Relaxed surfaces of Sr2KBi (Cmcm)

Miller indices refer to the conventional cell with roughly a = 4.8 Å, b = 15.2 Å, c = 10.4 Å. A slab's termination, or an adsorbate's site, needn't be the most stable one. Unless it was free, the lattice is the bulk crystal's, which may come from another functional.

A (011) slab (6 Bi, 6 K and 12 Sr atoms), relaxed in r2SCAN+rVV10 with the first 10 atoms held:
24
Lattice="4.9604 0 0 0 18.15 0 0 0 29.4902" pbc="T T F"
Bi 0 14.55 12.577
Bi 0 5.793 12.782
Sr 2.48 12.299 13.449
K 2.48 17.137 14.243
Sr 0 2.677 14.298
Sr 2.48 5.931 15.192
K 0 9.621 15.247
Sr 0 14.46 16.041
Bi 2.48 2.816 16.708
Bi 2.48 12.209 16.913
Sr 0 16.196 7.243
Bi 2.48 17.64 8.869
K 0 11.186 9.447
Sr 2.48 14.582 10.223
K 2.48 3.644 10.894
Sr 0 17.866 11.077
Sr 2.48 7.971 11.875
Sr 0 0.638 17.616
Sr 2.48 8.893 18.413
K 0 4.965 18.597
Sr 0 12.177 19.267
K 2.48 15.573 20.043
Bi 0 9.119 20.621
Sr 2.48 10.563 22.247
